Relaxed structures from a DFT study of Ga(NEt2)3 adsorbed on α-cristobalite SiO2(101) with 4.9 single silanols per nm²

They can include metastable forms and reference structures, such as a clean host or a free molecule. Learned potentials proposed many of the starting structures, and made any amorphous part.

A slab (C12GaH46N3O64Si32), relaxed in r2SCAN+rVV10 with the first 40 atoms held:
158
Lattice="12.8567 0 0 -2.0524 12.6918 0 0 0 32" pbc="T T F"
H 7.08 2.814 5
H 3.353 5.987 5
H -0.375 9.16 5
H 8.755 12.333 5
H 1.73 0.184 5.474
H 10.859 3.357 5.474
H 7.132 6.53 5.474
H 3.405 9.703 5.474
O 5.86 1.102 6.332
O 2.133 4.275 6.332
O 11.262 7.448 6.332
O 7.535 10.621 6.332
Si 6.589 2.542 6.355
Si 2.862 5.715 6.355
Si -0.866 8.888 6.355
Si 8.264 12.061 6.355
Si 2.254 0.294 6.843
O 9.267 0.518 6.773
Si 11.383 3.467 6.843
O 5.539 3.691 6.773
Si 7.656 6.64 6.843
O 1.812 6.864 6.773
Si 3.929 9.813 6.843
O 10.941 10.037 6.773
O 0 2.816 6.898
O 9.129 5.989 6.898
O 5.402 9.162 6.898
O 1.675 12.335 6.898
Si 5.232 0.017 7.345
O 2.383 1.84 7.29
Si 1.505 3.19 7.345
O 11.512 5.013 7.29
Si 10.634 6.363 7.345
O 7.785 8.186 7.29
Si 6.907 9.536 7.345
O 4.058 11.358 7.29
O 7.806 2.577 7.414
O 4.078 5.75 7.414
O 0.351 8.923 7.414
O 9.48 12.096 7.414
Si 9.107 1.722 7.847
O 10.407 2.678 7.864
Si 5.374 4.889 7.856
O 6.679 5.844 7.866
Si 1.649 8.071 7.863
O 2.963 9.01 7.861
Si 10.777 11.236 7.852
O -0.778 12.193 7.863
O 5.302 0.647 8.822
O 1.523 3.82 8.831
O 10.649 6.998 8.828
O 6.933 10.153 8.836
O 10.542 10.658 9.341
O 8.932 1.156 9.352
O 5.163 4.309 9.352
O 1.435 7.578 9.388
O 1.754 11.626 10.136
Si 4.56 0.354 10.223
O 0.016 2.183 10.239
O 9.141 5.355 10.222
Si 0.851 3.573 10.272
Si 9.958 6.756 10.258
O 5.481 8.48 10.267
Si 6.257 9.9 10.271
O 3.544 1.581 10.487
O -0.133 4.809 10.611
O 8.952 7.973 10.596
O 5.243 11.121 10.588
Si 9.383 1.389 10.888
Si 5.591 4.484 10.903
Si 1.873 7.806 10.937
Si 11.052 10.866 10.866
O -0.34 10.254 11.062
O 10.836 0.777 11.2
O 7.086 3.927 11.152
O 3.337 7.158 11.161
O -1.707 12.437 11.231
O 9.472 2.953 11.275
O 5.66 6.045 11.313
O 5.71 0.393 11.382
Si 12.399 1.129 11.385
O 2.001 3.525 11.409
Si 8.627 4.326 11.371
O 11.101 6.743 11.402
Si 4.893 7.463 11.396
O 1.988 9.338 11.418
O 7.397 9.939 11.423
Si 1.174 10.77 11.428
Si 3.307 2.609 11.715
Si 5.007 12.279 11.683
O 8.304 0.6 11.807
O 4.569 3.632 11.831
Si -0.402 5.926 11.752
Si 8.739 9.087 11.754
O 9.995 10.097 11.835
O 0.825 6.969 11.857
O 1.329 11.647 12.729
O 8.86 5.035 12.826
O -0.177 1.792 12.851
O 5.102 8.144 12.861
H 3.142 0.752 12.959
O 2.995 1.733 13.046
H 0.746 1.731 13.14
O 4.829 11.494 13.141
H 9.767 4.99 13.158
O -0.722 5.19 13.175
H 8.699 7.424 13.247
H 6.005 8.216 13.198
O 8.428 8.347 13.175
H -0.375 4.298 13.289
H 5.42 10.718 13.277
H 7.644 11.52 13.688
H 7.614 2.308 13.815
H 6.232 3.414 13.818
H 5.494 1.035 13.901
H 0.381 9.483 13.907
H 2.169 11.196 13.987
H 2.898 9.001 14.085
C 6.777 2.678 14.409
H 0.802 7.894 14.548
C 0.846 8.966 14.747
C 7.607 11.817 14.738
H 9.009 -0.001 14.825
C 5.861 1.526 14.808
C 2.299 9.377 14.918
N 2.519 10.854 14.946
H 8.615 12.121 15.028
Ga 4.42 11.473 15.161
H 4.961 1.927 15.303
H 7.185 3.186 15.285
N 5.784 10.194 15.302
H 4.69 8.415 15.366
H 7.814 9.819 15.471
H 6.406 8.243 15.635
H 0.254 9.163 15.642
C 7.14 10.672 15.621
H 0.607 11.411 15.615
N 6.532 0.551 15.665
H 2.704 8.944 15.834
H 1.851 12.635 15.788
C 5.537 8.872 15.875
C 1.645 11.571 15.913
H 7.24 10.963 16.676
C 6.587 0.974 17.051
H 6.912 2.021 17.087
C 5.313 8.838 17.384
C 1.873 11.155 17.351
H 8.567 0.251 17.501
H 5.585 0.961 17.521
H 1.633 10.104 17.519
H 5.188 7.811 17.734
H 4.41 9.394 17.655
H 2.911 11.319 17.654
C 7.551 0.149 17.882
H 6.152 9.276 17.927
H 5.241 11.776 17.863
H 1.242 11.749 18.013
H 7.537 0.471 18.924

A slab (C12GaH46N3O64Si32), relaxed in r2SCAN+rVV10 with the first 40 atoms held:
158
Lattice="12.8567 0 0 -2.0524 12.6918 0 0 0 32" pbc="T T F"
H 7.08 2.814 5
H 3.353 5.987 5
H -0.375 9.16 5
H 8.755 12.333 5
H 1.73 0.184 5.474
H 10.859 3.357 5.474
H 7.132 6.53 5.474
H 3.405 9.703 5.474
O 5.86 1.102 6.332
O 2.133 4.275 6.332
O 11.262 7.448 6.332
O 7.535 10.621 6.332
Si 6.589 2.542 6.355
Si 2.862 5.715 6.355
Si -0.866 8.888 6.355
Si 8.264 12.061 6.355
Si 2.254 0.294 6.843
O 9.267 0.518 6.773
Si 11.383 3.467 6.843
O 5.539 3.691 6.773
Si 7.656 6.64 6.843
O 1.812 6.864 6.773
Si 3.929 9.813 6.843
O 10.941 10.037 6.773
O 0 2.816 6.898
O 9.129 5.989 6.898
O 5.402 9.162 6.898
O 1.675 12.335 6.898
Si 5.232 0.017 7.345
O 2.383 1.84 7.29
Si 1.505 3.19 7.345
O 11.512 5.013 7.29
Si 10.634 6.363 7.345
O 7.785 8.186 7.29
Si 6.907 9.536 7.345
O 4.058 11.358 7.29
O 7.806 2.577 7.414
O 4.078 5.75 7.414
O 0.351 8.923 7.414
O 9.48 12.096 7.414
Si 9.108 1.719 7.85
Si 1.649 8.064 7.848
O 10.407 2.677 7.864
Si 5.375 4.891 7.86
O 6.681 5.844 7.865
O 2.953 9.018 7.866
Si 10.78 11.239 7.85
O -0.773 12.193 7.864
O 5.214 0.639 8.842
O 1.541 3.878 8.793
O 10.639 6.987 8.836
O 6.972 10.15 8.829
O 8.935 1.135 9.345
O 1.431 7.482 9.338
O 5.171 4.34 9.37
O 10.591 10.675 9.351
O 0.149 2.132 10.153
Si 0.876 3.579 10.22
Si 4.629 0.382 10.328
O 9.187 5.356 10.303
Si 9.997 6.759 10.297
O 5.497 8.493 10.255
Si 6.308 9.898 10.269
O 1.802 11.651 10.329
O -0.196 4.73 10.576
O 5.293 11.115 10.563
O 9.013 7.985 10.657
O 3.608 1.563 10.753
Si 9.432 1.353 10.871
Si 5.654 4.519 10.909
Si 1.937 7.636 10.865
Si -1.756 10.88 10.874
O 3.418 7.023 11.037
O 10.92 0.77 11.102
O 7.12 3.882 11.114
O -0.3 10.219 11.087
O 9.517 2.918 11.248
Si 12.469 1.14 11.322
O 2.051 3.629 11.318
O 5.779 6.075 11.336
O 2.048 9.185 11.31
O -1.613 12.446 11.255
O 5.841 0.386 11.397
Si 8.657 4.278 11.395
O 11.178 6.743 11.404
Si 4.94 7.453 11.371
O 7.446 9.912 11.413
Si 1.243 10.583 11.408
Si -0.379 5.845 11.738
Si 5.109 12.203 11.745
O 8.414 0.542 11.827
Si 3.325 2.76 11.809
O 0.911 6.817 11.812
Si 8.803 9.117 11.804
O 4.62 3.73 11.878
O 10.05 10.142 11.851
O -0.159 1.898 12.754
O 8.788 4.882 12.898
O 5.132 8.103 12.852
H 5.064 9.063 12.95
O 1.474 11.259 12.864
H 0.77 1.959 13.038
O 4.951 11.369 13.117
O 2.793 2.233 13.242
H -0.488 4.156 13.185
O -0.67 5.104 13.159
H 9.673 5.121 13.197
H 6.502 1.72 13.274
O 8.683 8.479 13.286
H 7.924 7.91 13.444
H -0.527 12.566 13.638
H 1.315 10.761 13.695
H 3.18 1.636 13.927
H 1.211 8.358 13.908
H 4.636 11.859 13.938
H 2.683 7.416 14.147
C 6.276 2.115 14.261
H 5.195 2.238 14.328
H 6.718 3.111 14.321
H 3.342 9.728 14.275
C 1.988 8.103 14.631
H -1.955 12.335 14.647
C -0.864 12.314 14.641
H -0.552 11.291 14.848
C 2.739 9.34 15.1
H 7.908 1.131 15.227
C 6.825 1.243 15.372
N 4.21 12.573 15.415
H 1.235 1.581 15.499
H 1.513 7.569 15.456
N 1.842 10.422 15.529
Ga 2.385 12.193 15.533
N 3.168 0.85 15.614
C 1.715 0.606 15.667
H 3.441 9.044 15.892
H 6.058 11.701 15.855
H 2.948 2.86 16.139
H 4.675 10.662 16.127
H 0.212 9.28 16.214
H 6.701 1.753 16.337
H 4.582 2.241 16.284
C 5.035 11.684 16.253
C 3.536 1.991 16.465
C 0.902 10.045 16.59
H 1.402 0.288 16.671
H 0.286 10.918 16.825
H 2.126 8.63 17.707
C 5.056 12.034 17.736
H 7.546 0.323 17.919
C 1.559 9.547 17.872
C 3.339 1.771 17.961
H 4.042 12.034 18.148
H 2.294 1.605 18.221
H 3.915 0.904 18.301
H 2.244 10.299 18.275
H 5.641 11.299 18.292
H 3.685 2.643 18.52
H 0.801 9.336 18.629

A slab (C12GaH46N3O64Si32), relaxed in r2SCAN+rVV10 with the first 40 atoms held:
158
Lattice="12.8567 0 0 -2.0524 12.6918 0 0 0 32" pbc="T T F"
H 7.08 2.814 5
H 3.353 5.987 5
H -0.375 9.16 5
H 8.755 12.333 5
H 1.73 0.184 5.474
H 10.859 3.357 5.474
H 7.132 6.53 5.474
H 3.405 9.703 5.474
O 5.86 1.102 6.332
O 2.133 4.275 6.332
O 11.262 7.448 6.332
O 7.535 10.621 6.332
Si 6.589 2.542 6.355
Si 2.862 5.715 6.355
Si -0.866 8.888 6.355
Si 8.264 12.061 6.355
Si 2.254 0.294 6.843
O 9.267 0.518 6.773
Si 11.383 3.467 6.843
O 5.539 3.691 6.773
Si 7.656 6.64 6.843
O 1.812 6.864 6.773
Si 3.929 9.813 6.843
O 10.941 10.037 6.773
O 0 2.816 6.898
O 9.129 5.989 6.898
O 5.402 9.162 6.898
O 1.675 12.335 6.898
Si 5.232 0.017 7.345
O 2.383 1.84 7.29
Si 1.505 3.19 7.345
O 11.512 5.013 7.29
Si 10.634 6.363 7.345
O 7.785 8.186 7.29
Si 6.907 9.536 7.345
O 4.058 11.358 7.29
O 7.806 2.577 7.414
O 4.078 5.75 7.414
O 0.351 8.923 7.414
O 9.48 12.096 7.414
Si 9.108 1.723 7.845
O 10.407 2.68 7.864
Si 5.375 4.888 7.858
O 6.679 5.845 7.865
Si 1.649 8.072 7.864
O 2.963 9.01 7.861
Si 10.778 11.236 7.852
O -0.778 12.193 7.863
O 5.301 0.65 8.82
O 1.523 3.825 8.828
O 10.647 6.992 8.83
O 6.927 10.151 8.838
O 8.936 1.15 9.346
O 10.549 10.659 9.342
O 5.172 4.308 9.356
O 1.432 7.583 9.39
O 1.757 11.624 10.135
Si 4.561 0.353 10.221
O 0.012 2.19 10.233
O 9.124 5.366 10.234
Si 0.847 3.579 10.267
Si 9.954 6.759 10.26
O 5.486 8.476 10.278
Si 6.257 9.899 10.277
O 3.542 1.579 10.484
O -0.135 4.817 10.606
O 8.956 7.985 10.593
O 5.241 11.115 10.604
Si 9.388 1.391 10.879
Si 5.588 4.48 10.912
Si 1.871 7.809 10.939
Si 11.058 10.873 10.867
O -0.336 10.261 11.072
O 10.84 0.779 11.197
O 7.081 3.921 11.179
O 3.333 7.155 11.158
O -1.7 12.446 11.226
O 9.477 2.957 11.256
O 5.654 6.042 11.321
O 5.713 0.393 11.376
Si 12.402 1.135 11.381
O 1.996 3.529 11.404
Si 8.625 4.324 11.377
O 11.095 6.742 11.406
Si 4.888 7.459 11.403
O 1.99 9.339 11.425
O 7.4 9.942 11.425
Si 1.181 10.775 11.433
Si 3.297 2.606 11.711
Si 5.01 12.286 11.687
O 8.308 0.608 11.797
O 4.559 3.629 11.833
Si -0.405 5.928 11.751
Si 8.745 9.095 11.754
O 9.998 10.109 11.836
O 0.82 6.973 11.859
O 1.342 11.659 12.73
O -0.173 1.798 12.846
O 8.869 5.011 12.841
H 3.121 0.745 12.945
O 5.082 8.136 12.871
O 2.966 1.726 13.036
H 0.754 1.74 13.13
H 9.784 4.984 13.153
O -0.724 5.185 13.17
H 8.715 7.431 13.25
H 5.981 8.248 13.205
O 8.443 8.354 13.176
O 4.852 11.529 13.16
H -0.374 4.294 13.282
H 5.441 10.75 13.312
H 7.659 11.562 13.565
H 7.001 1.687 13.729
H 0.475 9.554 13.932
H 5.332 1.118 13.959
H 5.69 2.826 14.046
H 2.241 11.287 14
H 2.997 9.11 14.107
C 6.081 1.841 14.297
H 0.919 7.976 14.585
C 7.661 11.854 14.617
H 9.07 0.039 14.73
C 0.947 9.05 14.775
C 2.395 9.481 14.939
H 8.679 12.157 14.87
N 2.596 10.964 14.961
N 5.864 10.216 15.243
Ga 4.501 11.52 15.194
H 7.904 9.86 15.346
H 4.785 8.432 15.391
C 7.228 10.707 15.515
H 6.509 8.277 15.626
H 0.681 11.552 15.588
H 0.354 9.247 15.669
C 6.342 1.714 15.781
H 4.006 0.042 15.854
C 5.643 8.91 15.864
H 2.808 9.062 15.858
C 1.712 11.672 15.928
H 7.142 2.417 16.062
N 6.753 0.374 16.158
H 5.448 2.037 16.339
H 7.364 11.007 16.564
H 8.495 0.851 17.248
C 7.539 0.313 17.379
C 5.45 8.93 17.378
C 1.882 11.196 17.356
H 1.568 10.16 17.485
H 4.564 9.513 17.648
H 5.744 11.96 17.578
H 2.922 11.285 17.675
H 5.314 7.918 17.767
H 6.309 9.371 17.887
H 1.279 11.813 18.024
H 6.625 1.947 18.488
C 6.831 0.882 18.607
H 5.882 0.374 18.785
H 7.458 0.763 19.493

A slab (C12GaH46N3O64Si32), relaxed in r2SCAN+rVV10 with the first 40 atoms held:
158
Lattice="12.8567 0 0 -2.0524 12.6918 0 0 0 32" pbc="T T F"
H 7.08 2.814 5
H 3.353 5.987 5
H -0.375 9.16 5
H 8.755 12.333 5
H 1.73 0.184 5.474
H 10.859 3.357 5.474
H 7.132 6.53 5.474
H 3.405 9.703 5.474
O 5.86 1.102 6.332
O 2.133 4.275 6.332
O 11.262 7.448 6.332
O 7.535 10.621 6.332
Si 6.589 2.542 6.355
Si 2.862 5.715 6.355
Si -0.866 8.888 6.355
Si 8.264 12.061 6.355
Si 2.254 0.294 6.843
O 9.267 0.518 6.773
Si 11.383 3.467 6.843
O 5.539 3.691 6.773
Si 7.656 6.64 6.843
O 1.812 6.864 6.773
Si 3.929 9.813 6.843
O 10.941 10.037 6.773
O 0 2.816 6.898
O 9.129 5.989 6.898
O 5.402 9.162 6.898
O 1.675 12.335 6.898
Si 5.232 0.017 7.345
O 2.383 1.84 7.29
Si 1.505 3.19 7.345
O 11.512 5.013 7.29
Si 10.634 6.363 7.345
O 7.785 8.186 7.29
Si 6.907 9.536 7.345
O 4.058 11.358 7.29
O 7.806 2.577 7.414
O 4.078 5.75 7.414
O 0.351 8.923 7.414
O 9.48 12.096 7.414
Si 9.107 1.722 7.847
O 10.407 2.678 7.864
Si 5.374 4.889 7.856
O 6.68 5.844 7.866
Si 1.651 8.07 7.862
O 2.961 9.014 7.86
Si 10.777 11.236 7.852
O -0.779 12.193 7.863
O 5.303 0.652 8.818
O 1.525 3.812 8.835
O 10.655 7.006 8.824
O 6.914 10.165 8.832
O 10.54 10.656 9.339
O 8.93 1.154 9.351
O 5.16 4.315 9.354
O 1.461 7.553 9.382
O 1.733 11.661 10.148
Si 4.556 0.377 10.218
O 9.171 5.341 10.204
O 0.019 2.189 10.26
Si 0.86 3.576 10.282
Si 9.968 6.753 10.253
O 5.484 8.477 10.262
Si 6.247 9.905 10.271
O 3.547 1.612 10.472
O -0.114 4.82 10.62
O 8.948 7.959 10.595
O 5.219 11.106 10.621
Si 9.38 1.377 10.888
Si 5.601 4.49 10.902
Si 1.891 7.813 10.929
Si 11.053 10.861 10.865
O 7.1 3.937 11.132
O -0.34 10.25 11.058
O 10.835 0.769 11.198
O 3.353 7.176 11.203
O -1.708 12.432 11.23
O 9.471 2.94 11.282
O 5.67 6.048 11.319
O 5.706 0.423 11.376
Si 12.396 1.123 11.391
O 2.009 3.53 11.424
Si 8.644 4.324 11.357
O 11.111 6.752 11.397
Si 4.915 7.471 11.412
O 2.003 9.358 11.353
O 7.405 9.945 11.404
Si 1.171 10.774 11.428
Si 3.323 2.619 11.718
Si 8.736 9.083 11.743
Si 4.984 12.284 11.695
O 8.303 0.581 11.804
O 4.588 3.638 11.841
Si -0.389 5.944 11.752
O 9.997 10.085 11.832
O 0.832 6.993 11.854
O 8.882 5.051 12.804
O 1.319 11.619 12.75
H 3.159 0.74 12.938
O -0.187 1.769 12.866
O 5.186 8.156 12.867
O 3.038 1.723 13.044
H 9.792 5.011 13.13
H 0.735 1.712 13.156
O -0.717 5.213 13.176
H 6.105 8.196 13.164
O 8.4 8.349 13.165
O 4.745 11.548 13.168
H -0.351 4.332 13.306
H 8.692 7.433 13.25
H 5.28 10.743 13.343
H 7.746 2.19 13.638
H 7.571 11.337 13.625
H 6.625 3.552 13.773
H 1.457 8.934 13.763
H 3.197 8.896 14.026
H 2.111 11.309 14.094
H 5.428 1.452 14.199
C 7.119 2.756 14.33
C 2.228 8.828 14.522
H 9 0.009 14.558
C 7.557 11.796 14.616
H 8.578 12.1 14.853
C 6.077 1.857 14.983
H 2.14 7.83 14.955
H 7.769 3.227 15.069
N 2.428 11.244 15.12
Ga 4.376 11.712 15.224
H 3.92 0.557 15.395
N 5.665 10.372 15.433
H 0.551 12.089 15.459
H 5.427 2.48 15.622
C 2.051 9.877 15.597
H 7.679 9.929 15.65
H 4.473 8.675 15.668
C 7.046 10.825 15.668
N 6.626 0.757 15.767
H 6.189 8.396 15.788
C 1.578 12.277 15.789
H 0.999 9.914 15.897
C 5.391 9.093 16.079
H 8.603 1.191 16.446
H 2.629 9.644 16.494
H 7.181 11.274 16.664
C 7.56 1.165 16.804
H 7.319 2.199 17.082
C 1.676 12.265 17.3
C 5.304 9.126 17.603
H 2.711 12.394 17.62
H 3.15 0.404 17.707
H 1.285 11.345 17.734
H 5.537 11.938 17.822
H 4.487 9.774 17.936
H 5.121 8.124 18
H 6.228 9.498 18.05
C 7.487 0.307 18.058
H 6.536 0.447 18.575
H 8.291 0.568 18.75

A slab (C12GaH46N3O64Si32), relaxed in r2SCAN+rVV10 with the first 40 atoms held:
158
Lattice="12.8567 0 0 -2.0524 12.6918 0 0 0 32" pbc="T T F"
H 7.08 2.814 5
H 3.353 5.987 5
H -0.375 9.16 5
H 8.755 12.333 5
H 1.73 0.184 5.474
H 10.859 3.357 5.474
H 7.132 6.53 5.474
H 3.405 9.703 5.474
O 5.86 1.102 6.332
O 2.133 4.275 6.332
O 11.262 7.448 6.332
O 7.535 10.621 6.332
Si 6.589 2.542 6.355
Si 2.862 5.715 6.355
Si -0.866 8.888 6.355
Si 8.264 12.061 6.355
Si 2.254 0.294 6.843
O 9.267 0.518 6.773
Si 11.383 3.467 6.843
O 5.539 3.691 6.773
Si 7.656 6.64 6.843
O 1.812 6.864 6.773
Si 3.929 9.813 6.843
O 10.941 10.037 6.773
O 0 2.816 6.898
O 9.129 5.989 6.898
O 5.402 9.162 6.898
O 1.675 12.335 6.898
Si 5.232 0.017 7.345
O 2.383 1.84 7.29
Si 1.505 3.19 7.345
O 11.512 5.013 7.29
Si 10.634 6.363 7.345
O 7.785 8.186 7.29
Si 6.907 9.536 7.345
O 4.058 11.358 7.29
O 7.806 2.577 7.414
O 4.078 5.75 7.414
O 0.351 8.923 7.414
O 9.48 12.096 7.414
Si 9.108 1.723 7.844
O 10.406 2.68 7.864
Si 5.375 4.888 7.858
O 6.678 5.845 7.865
Si 1.649 8.072 7.864
O 2.963 9.01 7.861
Si 10.778 11.236 7.853
O -0.778 12.194 7.863
O 5.299 0.648 8.821
O 1.523 3.825 8.828
O 10.648 6.994 8.83
O 6.928 10.151 8.838
O 8.939 1.149 9.344
O 10.554 10.658 9.343
O 5.174 4.306 9.355
O 1.434 7.583 9.39
O 1.75 11.63 10.145
Si 4.558 0.357 10.223
O 0.009 2.196 10.235
O 9.116 5.375 10.235
Si 0.846 3.584 10.267
Si 9.951 6.765 10.259
O 5.478 8.484 10.278
Si 6.254 9.904 10.275
O 3.543 1.585 10.483
O -0.135 4.822 10.603
O 8.958 7.995 10.588
O 5.243 11.126 10.597
Si 9.389 1.397 10.876
Si 5.588 4.482 10.911
Si 1.871 7.81 10.94
Si 11.059 10.877 10.869
O -0.336 10.264 11.085
O 10.839 0.783 11.202
O 9.48 2.965 11.245
O 7.081 3.923 11.183
O 3.332 7.155 11.163
O -1.7 12.451 11.222
O 5.656 6.046 11.311
O 5.711 0.397 11.379
Si 12.401 1.139 11.382
O 1.994 3.534 11.405
Si 8.625 4.328 11.376
O 11.092 6.746 11.406
Si 4.888 7.462 11.402
O 1.991 9.341 11.423
O 7.396 9.945 11.426
Si 1.181 10.776 11.444
Si 3.296 2.611 11.711
Si -0.407 5.932 11.75
Si 5.012 12.294 11.683
O 8.305 0.621 11.795
O 4.558 3.635 11.834
Si 8.743 9.101 11.752
O 9.993 10.118 11.837
O 0.817 6.978 11.858
O 1.351 11.652 12.745
O -0.171 1.799 12.848
O 8.873 5.009 12.842
O 5.089 8.133 12.872
H 3.124 0.75 12.951
O 2.965 1.73 13.035
H 0.756 1.74 13.131
H 9.79 4.983 13.15
O -0.728 5.187 13.168
H 8.723 7.436 13.247
H 5.991 8.255 13.194
O 8.441 8.355 13.172
O 4.865 11.533 13.155
H -0.374 4.298 13.281
H 5.472 10.766 13.31
H 7.678 11.612 13.521
H 6.988 1.704 13.734
H 0.525 9.518 13.945
H 5.331 1.106 13.972
H 2.267 11.276 14.013
H 5.661 2.82 14.064
H 3.053 9.106 14.099
C 6.07 1.84 14.309
H 0.993 7.942 14.584
C 7.686 11.905 14.573
H 9.084 0.08 14.691
C 1.009 9.014 14.782
H 8.702 12.224 14.815
C 2.452 9.464 14.938
N 2.634 10.949 14.968
N 5.921 10.239 15.22
Ga 4.536 11.524 15.19
H 7.967 9.917 15.302
H 4.86 8.447 15.399
C 7.28 10.753 15.477
H 6.593 8.306 15.575
H 0.719 11.506 15.624
H 0.42 9.197 15.681
C 6.342 1.711 15.79
C 5.73 8.93 15.844
H 4.032 0.011 15.881
H 2.878 9.045 15.852
C 1.752 11.638 15.951
H 7.133 2.425 16.07
N 6.776 0.376 16.159
H 5.446 2.018 16.355
H 7.422 11.058 16.524
H 8.526 0.878 17.224
C 7.581 0.323 17.368
C 5.588 8.946 17.364
C 1.948 11.153 17.373
H 1.645 10.113 17.5
H 5.806 11.974 17.559
H 4.706 9.52 17.665
H 2.992 11.249 17.677
H 5.475 7.932 17.755
H 6.459 9.394 17.846
H 1.349 11.758 18.054
H 6.64 1.933 18.491
C 6.883 0.876 18.608
H 5.953 0.339 18.808
H 7.531 0.78 19.481

A slab (C12GaH46N3O64Si32), relaxed in r2SCAN+rVV10 with the first 40 atoms held:
158
Lattice="12.8567 0 0 -2.0524 12.6918 0 0 0 32" pbc="T T F"
H 7.08 2.814 5
H 3.353 5.987 5
H -0.375 9.16 5
H 8.755 12.333 5
H 1.73 0.184 5.474
H 10.859 3.357 5.474
H 7.132 6.53 5.474
H 3.405 9.703 5.474
O 5.86 1.102 6.332
O 2.133 4.275 6.332
O 11.262 7.448 6.332
O 7.535 10.621 6.332
Si 6.589 2.542 6.355
Si 2.862 5.715 6.355
Si -0.866 8.888 6.355
Si 8.264 12.061 6.355
Si 2.254 0.294 6.843
O 9.267 0.518 6.773
Si 11.383 3.467 6.843
O 5.539 3.691 6.773
Si 7.656 6.64 6.843
O 1.812 6.864 6.773
Si 3.929 9.813 6.843
O 10.941 10.037 6.773
O 0 2.816 6.898
O 9.129 5.989 6.898
O 5.402 9.162 6.898
O 1.675 12.335 6.898
Si 5.232 0.017 7.345
O 2.383 1.84 7.29
Si 1.505 3.19 7.345
O 11.512 5.013 7.29
Si 10.634 6.363 7.345
O 7.785 8.186 7.29
Si 6.907 9.536 7.345
O 4.058 11.358 7.29
O 7.806 2.577 7.414
O 4.078 5.75 7.414
O 0.351 8.923 7.414
O 9.48 12.096 7.414
Si 9.106 1.718 7.855
O 10.408 2.675 7.864
Si 5.377 4.894 7.862
O 6.684 5.844 7.864
Si 1.644 8.068 7.851
O 2.958 9.009 7.866
Si 10.779 11.238 7.851
O -0.775 12.194 7.863
O 5.268 0.632 8.832
O 1.533 3.826 8.825
O 10.648 6.988 8.832
O 6.98 10.159 8.825
O 10.582 10.662 9.346
O 8.921 1.153 9.358
O 5.179 4.38 9.387
O 1.368 7.54 9.352
O 0.081 2.128 10.214
O 5.506 8.468 10.193
O 1.767 11.63 10.242
Si 4.617 0.349 10.279
Si 0.863 3.547 10.259
O 9.222 5.29 10.251
Si 9.993 6.716 10.275
Si 6.29 9.892 10.251
O 5.259 11.095 10.54
O 3.599 1.566 10.599
O -0.164 4.743 10.609
O 8.96 7.902 10.638
Si 9.374 1.326 10.903
Si 5.614 4.551 10.942
Si 1.89 7.695 10.874
Si 11.075 10.851 10.877
O 3.365 7.05 10.953
O 10.863 0.751 11.148
O -0.314 10.229 11.096
O 7.098 3.967 11.177
O 9.444 2.886 11.331
Si 4.871 7.49 11.324
O -1.673 12.414 11.277
O 5.777 0.351 11.402
Si 12.415 1.107 11.368
O 2.017 3.545 11.39
Si 8.656 4.29 11.403
O 5.689 6.102 11.419
O 11.159 6.736 11.397
O 2.033 9.23 11.369
O 7.426 9.883 11.405
Si 1.222 10.641 11.419
Si 3.335 2.673 11.747
O 8.352 0.489 11.828
Si -0.382 5.868 11.753
O 0.889 6.863 11.841
Si 8.767 9.047 11.77
O 10.016 10.072 11.822
Si 5.038 12.153 11.759
O 4.581 3.701 11.857
H 4.729 9.232 12.694
O -0.2 1.814 12.823
O 4.947 8.284 12.751
O 1.405 11.409 12.823
O 8.877 5.007 12.856
H 0.718 1.787 13.133
O 2.969 1.903 13.139
O 4.854 11.291 13.082
H 3.234 0.971 13.188
H 9.791 5.022 13.175
O -0.71 5.14 13.176
H 8.514 7.407 13.248
O 8.578 8.369 13.237
H -0.425 4.223 13.265
H 1.975 11.042 13.605
H 7.956 11.022 13.703
H 5.517 1.493 13.87
H 0.53 9.182 13.915
H 6.406 3 14.061
H 7.929 1.084 14.223
H 3.005 8.664 14.211
H 6.202 9.523 14.207
C 6.088 2.093 14.582
H 7.192 12.324 14.612
H 0.874 7.647 14.708
C 7.832 11.449 14.698
C 0.951 8.73 14.814
Ga 4.474 11.213 14.88
C 2.414 9.111 15.015
N 2.679 10.561 15.002
H 8.813 11.776 15.045
C 7.287 1.299 15.086
N 6.007 9.806 15.17
H 4.913 8.041 15.337
H 5.415 2.371 15.396
H 0.785 11.265 15.564
H 0.329 9.026 15.66
C 7.267 10.434 15.669
N 6.939 0.071 15.789
H 7.895 1.923 15.755
H 7.989 9.627 15.829
H 2.113 12.378 15.836
H 6.584 7.911 15.87
C 5.694 8.549 15.9
C 1.82 11.327 15.922
H 2.758 8.646 15.951
H 7.053 10.902 16.63
C 7.123 0.11 17.223
C 5.261 8.793 17.329
H 4.386 9.444 17.367
C 1.867 10.911 17.386
H 8.167 0.377 17.472
H 1.578 9.867 17.524
H 6.372 2.104 17.635
H 4.922 11.793 17.628
H 5.153 0.836 17.776
H 4.989 7.846 17.796
H 2.866 11.045 17.806
H 6.053 9.245 17.929
C 6.201 1.077 17.963
H 1.179 11.524 17.972
H 6.382 1.037 19.041
